Relaxed structures: Fm-3m Pt(111) on Pnma MgB4(100)

9 cells of Pt(111) on 2 of MgB4(100), with [1-10] along [011]; the film is strained by +4.9% and +2.3% in the plane and −4.2% along its normal. The learned potential PET-MAD placed the film on the substrate, for up to three pairs of terminations. DFT then relaxed up to 6 Å on each side of the interface, with the rest of the substrate held and the rest of the film rigid, and the same atoms of each slab alone.

The interface (B128Mg32Pt54), relaxed in r2SCAN+rVV10:
214
Lattice="4.3772 7.3931 0 -4.3772 7.3931 0 0 0 48" pbc="T T F"
B 1.09 2.844 7.305
B -2.474 4.247 7.335
B 0.278 4.248 7.335
B 1.903 4.247 7.335
Mg -3.28 6.394 7.303
Mg 1.097 6.394 7.303
B 1.09 10.237 7.305
B 0.278 11.641 7.335
B -1.099 5.044 7.768
B -3.282 8.635 7.795
B 1.095 8.635 7.795
B -1.099 12.437 7.768
Mg -1.097 2.72 8.521
Mg -1.097 10.113 8.521
B -0.261 0.55 8.555
B -1.927 7.943 8.553
B -0.261 7.943 8.555
B 2.451 7.943 8.553
B -1.095 6.383 8.844
B 3.282 6.383 8.844
Mg 1.096 4.648 9.604
B -3.284 8.476 9.62
B 1.093 8.476 9.62
Mg 1.096 12.041 9.604
B -2.444 6.907 9.927
B 0.253 6.909 9.929
B 1.933 6.907 9.927
B 0.253 14.302 9.929
B 1.094 2.531 10.488
B 1.094 9.924 10.488
B -1.096 6.222 10.701
B 3.281 6.222 10.701
B -0.261 3.225 11.212
B -1.928 10.619 11.213
B -0.261 10.618 11.212
B 2.449 10.619 11.213
B -1.094 4.789 11.671
Mg -1.094 8.419 11.713
Mg 3.283 8.419 11.713
B -1.094 12.182 11.671
B 1.094 2.604 12.243
Mg -3.283 6.367 12.2
Mg 1.094 6.367 12.2
B 1.094 9.998 12.243
B -2.443 4.16 12.687
B 0.254 4.16 12.687
B 1.934 4.16 12.687
B 0.254 11.553 12.687
B -3.283 8.52 13.163
B 1.094 8.52 13.163
B -1.094 4.823 13.484
B -1.094 12.216 13.484
B -0.254 0.464 13.96
B -1.934 7.857 13.96
B -0.254 7.857 13.96
B 2.443 7.857 13.96
Mg -1.094 2.671 14.447
B -1.094 6.301 14.405
B 3.283 6.301 14.405
Mg -1.094 10.064 14.447
Mg 1.094 4.722 14.934
Mg 1.094 12.116 14.934
B -3.283 8.485 14.976
B 1.094 8.485 14.976
B -2.443 6.93 15.421
B 0.254 6.929 15.421
B 1.934 6.929 15.421
B 0.254 14.323 15.421
B 1.094 2.57 15.897
B 1.094 9.963 15.897
B -1.094 6.267 16.218
B 3.283 6.267 16.218
B -0.254 3.233 16.694
B -1.934 10.626 16.694
B -0.254 10.626 16.694
B 2.443 10.626 16.694
B -1.094 4.789 17.138
B -1.094 12.182 17.138
Mg -1.094 8.419 17.181
Mg 3.283 8.419 17.181
B 1.094 2.604 17.71
Mg -3.283 6.367 17.668
Mg 1.094 6.367 17.668
B 1.094 9.998 17.71
B -2.443 4.16 18.154
B 0.254 4.16 18.154
B 1.934 4.16 18.154
B 0.254 11.553 18.154
B -3.283 8.52 18.631
B 1.094 8.52 18.631
B -1.094 4.823 18.951
B -1.094 12.216 18.951
B -0.254 0.464 19.428
B -1.934 7.857 19.428
B -0.254 7.857 19.428
B 2.443 7.857 19.428
Mg -1.094 2.671 19.914
B -1.094 6.301 19.872
B 3.283 6.301 19.872
Mg -1.094 10.064 19.914
Mg 1.094 4.722 20.401
B -3.283 8.485 20.444
B 1.094 8.485 20.444
Mg 1.094 12.116 20.401
B -2.443 6.93 20.888
B 0.254 6.929 20.888
B 1.934 6.929 20.888
B 0.254 14.323 20.888
B 1.094 2.57 21.364
B 1.094 9.963 21.364
B -1.094 6.267 21.685
B 3.283 6.267 21.685
B -0.254 3.233 22.161
B -1.934 10.626 22.161
B -0.254 10.626 22.161
B 2.443 10.626 22.161
B -1.094 4.789 22.606
Mg -1.094 8.419 22.648
Mg 3.283 8.419 22.648
B -1.094 12.182 22.606
B 1.094 2.655 23.201
B 1.094 10.011 23.174
Mg 1.094 6.343 23.333
Mg -3.283 6.383 23.257
B -2.455 4.163 23.583
B 0.251 4.186 23.618
B 1.937 4.186 23.618
B 0.266 11.556 23.583
B 1.094 8.579 24.119
B -3.283 8.636 24.166
B -1.136 4.828 24.374
B -1.053 12.221 24.374
B -0.247 0.542 24.926
B -1.942 7.935 24.925
B -0.261 7.88 24.881
B 2.45 7.881 24.881
B -1.168 6.326 25.167
B 3.357 6.326 25.167
Mg -0.718 2.86 25.572
Mg -1.469 10.253 25.572
B 1.094 8.345 25.933
Mg 1.094 12.094 26.01
B 0.26 6.715 26.119
B 1.929 6.715 26.119
B -3.282 8.506 26.056
B -2.447 6.911 26.287
B 0.258 14.305 26.288
B -1.119 6.083 26.94
B 3.308 6.084 26.941
B 1.093 9.698 26.921
B 1.095 2.486 27.325
Mg 1.094 5.251 27.675
Mg -0.711 8.111 27.82
Mg 2.894 8.111 27.823
B -0.035 10.553 27.834
B 2.224 10.552 27.832
B -1.385 4.746 27.961
B -0.804 12.141 27.963
B -0.348 3.16 28.177
B -1.842 10.554 28.178
Pt 1.095 12.034 29.069
Pt 1.089 1.952 29.52
Pt -0.298 4.615 29.813
Pt 2.482 4.614 29.814
Pt -0.422 9.614 29.796
Pt 2.603 9.613 29.797
Pt -1.889 6.929 29.88
Pt 4.074 6.924 29.879
Pt 1.091 7.12 29.87
Pt -0.333 2.892 32.048
Pt -1.87 5.272 32.012
Pt 1.09 5.372 32.045
Pt -3.287 7.878 32
Pt -0.403 7.86 32.029
Pt 2.585 7.86 32.028
Pt -1.865 10.285 32.048
Pt 1.089 10.27 31.984
Pt -0.328 12.666 32.013
Pt -0.356 1.214 34.198
Pt -1.846 3.685 34.194
Pt 1.089 3.709 34.21
Pt -3.288 6.164 34.182
Pt -0.384 6.164 34.188
Pt 2.562 6.164 34.188
Pt -1.843 8.607 34.198
Pt 1.089 8.607 34.18
Pt -0.353 11.078 34.194
Pt 1.089 2.008 36.341
Pt -0.37 4.473 36.341
Pt 2.548 4.473 36.341
Pt -1.829 6.937 36.341
Pt 1.089 6.937 36.341
Pt 4.007 6.937 36.341
Pt -0.37 9.401 36.341
Pt 2.548 9.401 36.341
Pt 1.089 11.866 36.341
Pt -0.367 2.813 38.493
Pt -1.827 5.278 38.493
Pt 1.092 5.278 38.493
Pt -3.285 7.742 38.493
Pt -0.367 7.742 38.493
Pt 2.551 7.742 38.493
Pt -1.827 10.207 38.493
Pt 1.092 10.207 38.493
Pt -0.367 12.671 38.493
Pt -0.363 1.153 40.681
Pt -1.822 3.617 40.681
Pt 1.096 3.617 40.681
Pt -3.281 6.082 40.681
Pt -0.363 6.082 40.681
Pt 2.555 6.082 40.681
Pt -1.822 8.546 40.681
Pt 1.096 8.546 40.681
Pt -0.363 11.01 40.681

The strained slab of Fm-3m Pt(111) alone (Pt54), relaxed in r2SCAN+rVV10:
54
Lattice="4.3772 7.3931 0 -4.3772 7.3931 0 0 0 24" pbc="T T F"
Pt 1.093 2.109 6.607
Pt -0.367 4.572 6.607
Pt 2.551 4.572 6.607
Pt -1.825 7.037 6.607
Pt 1.09 7.038 6.607
Pt 4.01 7.037 6.607
Pt -0.366 9.501 6.607
Pt 2.551 9.501 6.607
Pt 1.093 11.967 6.607
Pt -0.369 2.91 8.804
Pt -1.828 5.375 8.804
Pt 1.09 5.375 8.803
Pt -3.287 7.839 8.803
Pt -0.37 7.839 8.805
Pt 2.549 7.839 8.803
Pt -1.828 10.304 8.804
Pt 1.09 10.304 8.803
Pt -0.369 12.768 8.803
Pt -0.371 1.245 10.937
Pt -1.83 3.71 10.938
Pt 1.089 3.71 10.937
Pt -3.289 6.174 10.937
Pt -0.37 6.174 10.938
Pt 2.547 6.174 10.938
Pt -1.83 8.639 10.938
Pt 1.089 8.639 10.938
Pt -0.371 11.103 10.938
Pt 1.088 2.037 13.079
Pt -0.371 4.501 13.079
Pt 2.547 4.501 13.079
Pt -1.83 6.965 13.079
Pt 1.088 6.965 13.079
Pt 4.006 6.965 13.079
Pt -0.371 9.43 13.079
Pt 2.547 9.43 13.079
Pt 1.088 11.894 13.079
Pt -0.368 2.842 15.231
Pt -1.828 5.306 15.231
Pt 1.091 5.306 15.231
Pt -3.287 7.77 15.231
Pt -0.369 7.77 15.231
Pt 2.55 7.77 15.231
Pt -1.828 10.235 15.231
Pt 1.091 10.235 15.231
Pt -0.368 12.699 15.231
Pt -0.364 1.181 17.419
Pt -1.823 3.646 17.419
Pt 1.095 3.646 17.419
Pt -3.283 6.11 17.419
Pt -0.365 6.11 17.419
Pt 2.554 6.11 17.419
Pt -1.824 8.574 17.419
Pt 1.095 8.574 17.419
Pt -0.364 11.039 17.419
